Relaxed structures: P63/mmc C(0001) on Fm-3m Ir(111)

9 cells of C(0001) on 7 of Ir(111), with [2-1-10] along [2-31]; the film is strained by −2.7% and −2.7% in the plane and −0.4% along its normal. The learned potential PET-MAD placed the film on the substrate, for up to three pairs of terminations. DFT then relaxed up to 6 Å on each side of the interface, with the rest of the substrate held and the rest of the film rigid, and the same atoms of each slab alone.

The interface (C72Ir42), relaxed in r2SCAN+rVV10:
114
Lattice="-1.355 7.0409 0 -5.4201 -4.694 0 0 0 38.4" pbc="T T F"
Ir -5.416 -1.566 6.823
Ir -2.706 -1.566 6.823
Ir -4.061 0.781 6.823
Ir -1.351 0.781 6.823
Ir -5.416 3.128 6.823
Ir -2.706 3.128 6.823
Ir -1.351 5.475 6.823
Ir -5.417 -3.131 8.987
Ir -4.062 -0.784 8.987
Ir -1.352 -0.784 8.987
Ir -5.417 1.563 8.987
Ir -2.707 1.563 8.987
Ir -4.062 3.91 8.987
Ir -1.352 3.91 8.987
Ir -4.065 -2.347 11.189
Ir -5.42 0 11.189
Ir -2.71 0 11.189
Ir 0 0 11.189
Ir -4.065 2.347 11.189
Ir -1.355 2.347 11.189
Ir -2.71 4.694 11.189
Ir -5.415 -1.568 13.418
Ir -2.704 -1.568 13.418
Ir -4.06 0.779 13.419
Ir -1.35 0.779 13.419
Ir -5.415 3.126 13.419
Ir -2.704 3.126 13.419
Ir -1.349 5.473 13.419
Ir -5.417 -3.13 15.62
Ir -4.061 -0.783 15.619
Ir -1.352 -0.783 15.62
Ir -5.417 1.564 15.621
Ir -2.707 1.564 15.621
Ir -4.062 3.911 15.62
Ir -1.352 3.911 15.621
Ir -4.062 -2.349 17.789
Ir -5.414 -0.002 17.785
Ir -2.706 -0.003 17.788
Ir -4.063 2.347 17.787
Ir -1.35 2.343 17.79
Ir -2.705 4.688 17.787
Ir -1.354 7.036 17.785
C -4.512 -3.391 21.246
C -4.062 -2.086 21.233
C -2.706 -1.824 21.239
C -4.965 -1.042 21.246
C -2.251 -0.522 21.241
C -3.156 0.521 21.242
C -0.446 1.044 21.246
C -2.708 1.826 21.241
C -1.352 2.085 21.235
C -3.609 2.871 21.242
C -0.899 3.39 21.246
C -3.156 4.174 21.241
C -0.897 -0.259 21.254
C -4.511 0.261 21.253
C -5.415 1.303 21.268
C -4.964 2.608 21.254
C -1.801 4.434 21.254
C -1.35 5.738 21.266
C -5.4 -2.314 24.578
C -4.045 -2.054 24.576
C -3.594 -0.75 24.578
C -2.238 -0.489 24.578
C -5.852 0.033 24.58
C -4.496 0.294 24.579
C -1.786 0.815 24.577
C -0.431 1.076 24.578
C -4.045 1.598 24.579
C -2.69 1.858 24.577
C -6.304 2.379 24.579
C -4.949 2.641 24.578
C -2.239 3.162 24.578
C -0.884 3.424 24.577
C -4.496 3.944 24.578
C -3.142 4.206 24.576
C -2.69 5.51 24.579
C -1.335 5.769 24.58
C -4.502 -3.398 27.879
C -4.05 -2.094 27.879
C -2.695 -1.834 27.879
C -4.954 -1.051 27.879
C -2.243 -0.53 27.879
C -0.888 -0.269 27.879
C -4.502 0.253 27.879
C -3.147 0.513 27.879
C -0.437 1.035 27.879
C -5.405 1.296 27.879
C -2.695 1.817 27.879
C -1.34 2.078 27.879
C -4.953 2.6 27.879
C -3.598 2.86 27.879
C -0.888 3.382 27.879
C -3.147 4.164 27.879
C -1.792 4.425 27.879
C -1.34 5.729 27.879
C -5.42 -2.37 31.405
C -4.065 -2.11 31.407
C -3.613 -0.805 31.405
C -2.258 -0.545 31.407
C -5.871 -0.023 31.405
C -4.516 0.237 31.407
C -1.806 0.759 31.405
C -0.451 1.02 31.407
C -4.065 1.542 31.405
C -2.71 1.802 31.407
C -6.323 2.324 31.405
C -4.968 2.584 31.407
C -2.258 3.106 31.405
C -0.903 3.367 31.407
C -4.516 3.889 31.405
C -3.161 4.149 31.407
C -2.71 5.453 31.405
C -1.355 5.714 31.407

The strained slab of P63/mmc C(0001) alone (C72), relaxed in r2SCAN+rVV10:
72
Lattice="-1.355 7.0409 0 -5.4201 -4.694 0 0 0 24" pbc="T T F"
C -4.518 -3.379 6.917
C -4.066 -2.075 6.917
C -2.711 -1.814 6.917
C -4.969 -1.032 6.918
C -2.259 -0.51 6.917
C -0.904 -0.25 6.917
C -4.518 0.272 6.917
C -3.163 0.533 6.918
C -0.453 1.055 6.917
C -5.421 1.315 6.916
C -2.711 1.837 6.917
C -1.356 2.098 6.917
C -4.97 2.619 6.917
C -3.615 2.88 6.918
C -0.905 3.402 6.917
C -3.163 4.184 6.917
C -1.808 4.444 6.917
C -1.356 5.748 6.916
C -5.387 -2.308 10.317
C -4.032 -2.047 10.318
C -3.58 -0.743 10.318
C -2.226 -0.482 10.318
C -5.838 0.04 10.318
C -4.483 0.301 10.319
C -1.773 0.822 10.318
C -0.418 1.082 10.319
C -4.032 1.605 10.317
C -2.676 1.865 10.318
C -6.29 2.386 10.318
C -4.935 2.647 10.318
C -2.224 3.169 10.318
C -0.87 3.429 10.318
C -4.484 3.951 10.318
C -3.129 4.212 10.319
C -2.677 5.516 10.317
C -1.322 5.776 10.318
C -4.457 -3.349 13.739
C -4.005 -2.046 13.739
C -2.65 -1.785 13.739
C -4.909 -1.003 13.739
C -2.199 -0.481 13.739
C -0.844 -0.22 13.739
C -4.457 0.302 13.739
C -3.102 0.562 13.739
C -0.392 1.084 13.739
C -5.36 1.344 13.739
C -2.65 1.866 13.739
C -1.295 2.127 13.739
C -4.909 2.648 13.739
C -3.554 2.909 13.739
C -0.844 3.431 13.739
C -3.102 4.213 13.739
C -1.747 4.474 13.739
C -1.295 5.778 13.739
C -5.375 -2.321 17.265
C -4.02 -2.061 17.267
C -3.568 -0.757 17.265
C -2.213 -0.496 17.267
C -5.827 0.026 17.265
C -4.471 0.286 17.267
C -1.761 0.808 17.265
C -0.406 1.068 17.267
C -4.02 1.59 17.265
C -2.665 1.851 17.267
C -6.278 2.373 17.265
C -4.923 2.633 17.267
C -2.213 3.155 17.265
C -0.858 3.415 17.267
C -4.471 3.937 17.265
C -3.116 4.198 17.267
C -2.665 5.502 17.265
C -1.31 5.762 17.267
